Relaxed structures from a DFT study of an O vacancy near the interface of amorphous ZrO2 on amorphous Al2O3

They can include metastable forms and reference structures, such as a clean host or a free molecule. Learned potentials proposed many of the starting structures, and made any amorphous part.

A periodic cell (Al104O315Zr80), relaxed in HSE06:
499
Lattice="11 11 0 -11 11 0 0 0 23.5601" pbc="T T T"
Al 1.279 1.738 0.129
O 0.71 4.521 0.149
Al 3.281 7.16 0.089
Al 3.264 18.152 0.087
Zr 0.019 6.561 0.156
O 0.696 15.52 0.153
Zr 0.007 17.571 0.161
Zr 1.097 9.476 0.399
Zr -6.348 13.246 0.449
Zr 4.618 13.243 0.429
Zr 1.088 20.524 0.423
O -1.399 3.08 0.541
O 7.077 7.229 0.528
O -3.888 7.253 0.496
O -1.386 14.073 0.529
O 3.741 5.45 0.565
O -8.76 11.232 0.624
O 2.284 11.159 0.589
O 3.717 16.425 0.559
Zr -2.867 12.787 0.81
Zr 8.114 12.774 0.803
Zr -6.512 9.976 1.036
O -0.909 8.269 1.065
Zr -2.948 8.89 1.058
Zr 8.023 8.886 1.069
Zr 4.462 9.992 1.053
O -0.928 19.271 1.078
O 1.649 7.568 1.259
O 1.635 18.574 1.271
O -6.634 7.762 1.426
O 4.363 7.788 1.439
O -2.435 10.934 1.422
O 8.54 10.929 1.429
O -3.589 4.993 1.609
O -3.584 15.977 1.616
O -4.691 9.785 1.735
O 6.29 9.794 1.748
O 0.853 12.955 1.687
Zr -5.678 5.773 1.897
Zr 5.349 5.79 1.898
O -6.627 12.059 2.01
O 4.339 12.067 1.996
O -5.996 14.668 2.01
O 4.982 14.663 2.007
O -0.762 5.846 2.104
O -0.803 16.839 2.13
Zr -0.03 3.845 2.167
Zr -0.012 14.826 2.175
O 0.74 9.812 2.388
O 0.735 20.836 2.42
O -4.023 12.634 2.594
O 6.948 12.626 2.58
O -7.701 9.853 2.657
O 3.302 9.87 2.7
Zr -8.89 11.578 2.806
Zr 2.065 11.594 2.773
O 1.589 4.24 3.105
Zr -0.338 8.038 3.071
O -2.508 8.941 3.116
O 8.48 8.944 3.121
O 1.583 15.325 3.117
Zr -0.358 19.058 3.075
Zr 2.986 7.923 3.246
Zr 2.966 18.913 3.23
Zr -2.747 5.34 3.418
O 3.926 6.128 3.373
O -4.358 6.699 3.384
O 6.653 6.699 3.387
Zr -3.583 10.781 3.38
Zr 7.405 10.786 3.399
Zr -2.718 16.34 3.412
O 3.917 17.127 3.374
O -1.53 3.593 3.564
Zr -5.809 13.4 3.61
Zr 5.17 13.387 3.601
O -1.528 14.584 3.576
O 1.278 7.04 3.877
O 1.254 18.077 3.91
O -7.686 12.574 4.138
O 3.285 12.591 4.119
O 9.025 11.699 4.231
O -4.058 14.931 4.231
O 6.941 14.934 4.229
O -1.984 11.672 4.263
O -1.601 6.946 4.383
O -1.603 17.963 4.399
O -4.883 9.623 4.484
O 6.09 9.604 4.478
O 0.975 11.72 4.476
O -10.031 11.77 4.46
Zr 2.652 4.989 4.604
Zr 2.663 15.984 4.624
O -6.597 14.924 4.701
O 4.412 14.918 4.707
Zr -3.525 7.962 4.881
Zr 7.474 7.962 4.881
O -0.053 8.941 4.956
Zr -2.657 13.487 5.029
Zr 8.34 13.492 5.023
O -0.081 19.963 4.971
O -7.51 8.433 5.092
O 3.481 8.404 5.127
O -4.554 12.502 5.175
O 6.456 12.485 5.152
Zr -0.591 10.802 5.548
Zr 10.4 10.827 5.532
O 1.836 3.408 5.676
O -3.471 5.992 5.712
O -2.434 9.542 5.723
O 8.524 9.603 5.697
O 1.828 14.399 5.672
O -3.469 16.991 5.71
Zr -8.672 12.412 5.981
Zr 2.323 12.401 5.971
Zr -5.164 15.764 5.99
Zr 5.835 15.766 5.999
Zr -0.101 7.154 6.097
Zr -0.082 18.159 6.082
O 1.61 5.939 6.161
Zr -6.215 9.464 6.153
Zr 4.787 9.462 6.152
O 1.621 16.936 6.172
O -0.983 1.935 6.274
O -0.775 5.173 6.304
O -6.867 11.423 6.332
O 4.137 11.426 6.309
O -0.967 12.928 6.274
O -0.768 16.181 6.302
O 4.17 5.914 6.465
O 4.173 16.922 6.469
O -3.248 3.482 6.696
O -4.5 8.338 6.653
O 6.506 8.337 6.656
O -3.234 14.483 6.697
O -9.724 10.873 6.766
O 1.283 10.864 6.786
Zr 0.765 4.14 7.232
O -6.097 14.277 7.194
O 4.9 14.277 7.2
Zr 0.764 15.137 7.233
Zr -5.244 12.428 7.442
Zr 5.746 12.426 7.449
Zr -2.479 5.244 7.534
O 1.119 8.101 7.455
Zr -2.475 16.253 7.524
O 1.129 19.106 7.451
Zr -3.184 9.715 7.589
Zr 7.814 9.722 7.583
O -1.068 10.472 7.609
O 9.927 10.479 7.595
O -3.208 11.817 7.628
O 7.781 11.823 7.642
Zr 2.893 6.911 7.674
O -1.565 7.278 7.675
Zr 2.891 17.909 7.694
O -1.567 18.295 7.662
O 1.596 2.324 7.923
O -5.17 10.375 7.932
O 5.824 10.372 7.926
O 1.596 13.324 7.921
O -4.548 5.296 7.973
O -7.214 8.745 7.955
O 3.782 8.745 7.961
O -4.546 16.299 7.965
Zr -1.427 12.617 8.249
Zr -1.435 1.619 8.253
O -0.959 3.733 8.427
O -0.957 14.733 8.423
O 1.579 5.462 8.543
Zr 0.755 9.88 8.471
O 1.576 16.457 8.55
Zr 0.75 20.888 8.457
O -6.969 12.027 8.936
O 4.016 12.015 8.913
Zr -5.865 15.24 9.025
Zr 5.131 15.234 9.036
O -4.804 13.434 9.216
O 6.182 13.427 9.225
O 4.119 6.069 9.443
O 4.12 17.065 9.447
O 0.014 0.745 9.523
O -2.623 9.246 9.479
O 8.381 9.257 9.477
Zr -6.667 10.055 9.539
Zr 4.331 10.052 9.541
O 0.024 11.745 9.524
O -2.38 5.578 9.562
O -2.374 16.583 9.553
O 3.253 3.648 9.761
O -8.787 10.439 9.79
O 2.214 10.431 9.807
Zr -8.722 12.79 9.792
Zr 2.277 12.785 9.786
O 3.249 14.646 9.77
Zr -1.515 7.436 9.922
Zr -1.515 18.443 9.91
O 0.074 8.711 10.049
O 0.076 19.717 10.038
O -2.035 2.185 10.119
O -2.028 13.182 10.116
O -5.22 8.52 10.175
O 5.782 8.519 10.175
O 2.313 7.406 10.307
O 2.314 18.405 10.293
Zr 2.183 5.333 10.481
Zr 2.175 16.333 10.487
Zr -1.374 4.064 10.622
O 0.856 14.742 10.648
Zr -1.373 15.064 10.614
O 0.864 3.743 10.654
O -5.154 10.963 10.702
O 5.85 10.965 10.691
O -0.358 6.071 11.104
Zr -6.514 7.295 11.094
Zr 4.487 7.293 11.095
Zr -5.392 12.903 11.089
Zr 5.619 12.9 11.106
O -5.381 15.056 11.059
O 5.621 15.052 11.068
O -0.354 17.076 11.094
Zr -3.7 9.62 11.191
Zr 7.301 9.621 11.187
O -7.33 9.134 11.445
Zr -0.791 0.866 11.463
O 3.678 9.132 11.452
Zr -0.787 11.866 11.462
O -7.296 12.629 11.474
O 3.713 12.616 11.466
O -2.532 7.859 11.598
Zr 1.575 8.948 11.577
O -2.532 18.86 11.589
Zr 1.569 19.95 11.568
O 1.307 12.453 11.748
O 1.302 1.451 11.75
O -2.746 11.328 11.916
O 8.248 11.334 11.92
O -2.734 4.473 12.134
O -2.735 15.472 12.126
O -0.804 2.746 12.249
O 3.269 5.917 12.204
O -4.813 6.576 12.198
O 6.188 6.575 12.195
O -0.803 13.746 12.249
O 3.27 16.924 12.203
Al -4.452 4.846 12.273
O -0.025 10.121 12.289
Al -4.454 15.845 12.265
O -0.029 21.12 12.288
Al 0.899 3.189 12.375
Al 0.9 14.188 12.368
Al -0.209 6.282 12.874
Al -8.261 12.227 12.928
Al 2.743 12.227 12.922
O -4.527 13.092 12.909
O 6.476 13.1 12.925
Al -0.209 17.285 12.864
O 1.15 7.462 13.016
O 1.15 18.466 13.007
Al -3.43 7.354 13.12
Al -3.428 18.355 13.112
O 0.694 4.79 13.23
O -4.018 9.105 13.158
O 6.986 9.106 13.154
O 0.701 15.794 13.216
O -8.884 10.48 13.412
O 2.12 10.478 13.406
Al -2.883 12.337 13.495
Al 8.119 12.339 13.503
O 2.21 2.892 13.566
O 2.215 13.896 13.556
O -1.877 6.321 13.691
O -1.877 17.319 13.68
Al 2.767 6.584 13.812
O -6.757 11.649 13.837
O 4.246 11.653 13.839
O -1.167 11.758 13.835
O 9.835 11.761 13.838
Al 2.769 17.59 13.811
O -4.362 4.644 14.035
O -4.366 15.636 14.026
Al -2.578 4.564 14.132
O -7.439 8.195 14.139
O 3.561 8.19 14.137
Al -10.676 10.68 14.063
Al 0.326 10.68 14.06
Al -2.58 15.561 14.121
O -2.347 2.829 14.437
Al -7.417 10.021 14.439
Al 3.585 10.019 14.434
Al -5.368 12.533 14.392
Al 5.632 12.534 14.406
O -2.352 13.826 14.43
O 4.399 5.878 14.661
O -3.963 11.462 14.697
O 7.038 11.462 14.702
O 4.399 16.884 14.662
Al -4.14 9.691 14.831
Al 6.86 9.69 14.828
Al 1.521 15.076 14.848
Al 1.519 4.072 14.861
O -4.211 7.334 14.904
O 6.787 7.334 14.896
O 0.842 1.188 15.104
Al -0.785 2.12 15.093
O 0.844 12.19 15.093
Al -0.786 13.12 15.083
Al 4.917 7.547 15.186
Al -6.083 7.552 15.189
O 1.96 16.82 15.25
O 1.963 5.816 15.258
Al -5.581 15.628 15.291
Al 5.421 15.637 15.297
O -5.811 9.499 15.427
O 5.188 9.498 15.424
O -0.193 9.637 15.39
O -0.197 20.638 15.393
O -0.179 3.828 15.5
O -5.771 13.833 15.535
O 5.231 13.844 15.539
O -0.181 14.83 15.481
O -2.776 9.179 15.832
O 8.222 9.18 15.833
O -2.575 5.208 15.976
O -7.953 10.777 15.963
O 3.044 10.776 15.957
O -2.579 16.206 15.96
Al -2.8 7.312 16.093
Al -2.805 18.313 16.087
O 2.377 3.173 16.191
Al -8.824 12.32 16.243
Al 2.179 12.322 16.232
O 2.376 14.176 16.177
O -1.026 7.08 16.395
O -1.033 18.082 16.386
Al -1.686 10.419 16.54
Al 9.311 10.419 16.544
O -1.397 12.217 16.484
O 9.598 12.218 16.49
Al -0.773 5.18 16.624
Al -0.78 16.179 16.605
Al 0.049 8.458 16.683
Al 0.043 19.459 16.687
O 4.33 7.371 16.849
O -6.666 7.377 16.851
Al 2.237 6.232 17
Al 2.227 17.235 16.993
O -5.159 15.877 17.053
O 5.841 15.886 17.061
Al -6.667 10.309 17.184
Al 4.337 10.315 17.175
O 1.614 7.907 17.341
Al -5.519 13.428 17.309
Al 5.481 13.437 17.312
O 1.609 18.908 17.344
O -5.739 11.757 17.409
O 5.26 11.766 17.388
Al -3.373 4.655 17.509
O -3.771 13.841 17.52
O 7.228 13.851 17.527
Al -3.37 15.642 17.494
O 0.689 16.487 17.533
O 0.7 5.483 17.553
O -3.651 7.157 17.679
Al -2.516 12.648 17.744
Al 8.477 12.649 17.747
O -3.658 18.153 17.669
O -0.648 9.709 17.81
O -2.987 10.967 17.817
O 8.005 10.967 17.814
O -0.65 20.712 17.814
O 2.45 12.533 17.941
Al 2.512 3.368 17.985
Al -5.389 7.636 18.006
Al 5.607 7.636 18.003
O -8.553 12.526 17.952
Al 2.51 14.375 17.969
O -1.436 4.363 18.122
O 3.172 5.171 18.079
O -1.447 15.35 18.098
O 3.167 16.174 18.066
O -5.461 9.364 18.2
O 5.538 9.365 18.193
O -8.04 10.059 18.404
O 2.966 10.068 18.399
Al 4.885 4.979 18.626
O -6.615 14.163 18.583
O 4.381 14.169 18.583
Al 4.875 15.986 18.628
Al 2.118 8.654 18.875
Al -4.104 10.221 18.913
Al 6.898 10.214 18.912
Al 2.11 19.646 18.885
O 1.134 14.538 19.138
O 1.148 3.526 19.172
Al 0.127 5.023 19.234
Al 0.112 16.039 19.214
O -3.418 16.092 19.235
O -1.917 2.048 19.321
O -3.412 5.103 19.25
O -1.908 13.046 19.318
O -5.711 6.587 19.359
O 5.293 6.583 19.355
Al -0.327 10.375 19.423
Al -3.018 17.921 19.446
Al -0.328 21.372 19.434
Al -3.014 6.937 19.463
Al -8.343 11.494 19.46
Al 2.651 11.503 19.45
O -1.282 17.79 19.624
O -1.285 6.828 19.675
O -3.353 8.825 19.711
O 7.645 8.81 19.7
Al -2.217 3.823 19.78
O 0.655 8.973 19.833
O -10.166 11.62 19.785
O 0.829 11.631 19.759
Al -2.217 14.822 19.769
O 0.64 19.959 19.837
O 1.103 6.221 20.182
O 3.017 7.918 20.171
O 1.11 17.22 20.157
O 3.016 18.922 20.185
O -4.329 11.412 20.281
O 6.658 11.412 20.271
Al 0.988 2.292 20.443
Al 0.965 13.311 20.4
O -8.26 12.992 20.479
O 2.719 13.004 20.468
O -5.684 15.431 20.451
O 5.305 15.438 20.455
Al -0.012 7.537 20.6
O -1.577 10.78 20.57
O 9.393 10.768 20.554
Al -7.048 14.217 20.593
Al 3.94 14.221 20.59
Al -0.032 18.51 20.579
Al -2.77 12.271 20.715
Al 8.216 12.271 20.711
O -0.775 15.213 20.741
O -0.774 4.202 20.756
O -7.271 10.626 20.76
O 3.705 10.634 20.765
Al 2.673 6.311 21.012
O -3.199 14.031 21.05
Al 2.663 17.314 21.018
O 7.791 14.03 21.053
Al -5.319 6.08 21.183
Al 5.683 6.071 21.18
O -3.765 6.944 21.179
O -3.761 17.928 21.169
O 2.966 4.533 21.363
Al -3.782 8.679 21.418
Al 7.195 8.661 21.4
Al -7.065 8.881 21.398
Al 3.925 8.881 21.386
Al -5.756 11.281 21.449
Al 5.233 11.277 21.444
O 2.951 15.532 21.362
O -5.96 13.227 21.614
O 5.026 13.227 21.608
O -5.362 9.361 21.712
O 5.623 9.359 21.677
Al -4.647 14.458 21.848
Al 6.342 14.46 21.85
O -6.707 6.961 21.947
O 4.298 6.96 21.937
O 0.427 13.41 22.114
O 0.452 2.404 22.156
O 0.027 8.047 22.303
Al -1.504 10.621 22.318
Al 9.441 10.578 22.3
O -0.053 18.971 22.276
O -2.561 12.008 22.49
O 8.415 11.993 22.485
Al -0.673 3.84 22.57
O -4.651 5.065 22.602
O -2.627 9.291 22.602
O 8.313 9.268 22.607
Al -0.683 14.852 22.564
O -4.654 16.061 22.605
O 1.937 6.364 22.67
O 1.923 17.366 22.67
O -1.609 5.483 22.965
O -1.623 16.472 22.968
Al 2.491 4.589 23.135
O 3.094 8.941 23.055
O -7.905 8.957 23.065
O 0.022 10.94 23.086
Al 2.462 15.557 23.129
O -0.055 21.806 23.076
O 5.058 11.347 23.224
O -5.941 11.351 23.228
O 2.796 2.846 23.497
Al -3.281 5.692 23.529
Al 1.247 12.553 23.515
O -4.423 13.692 23.51
O 6.555 13.692 23.511
O 2.745 13.786 23.456
Al -3.286 16.683 23.539
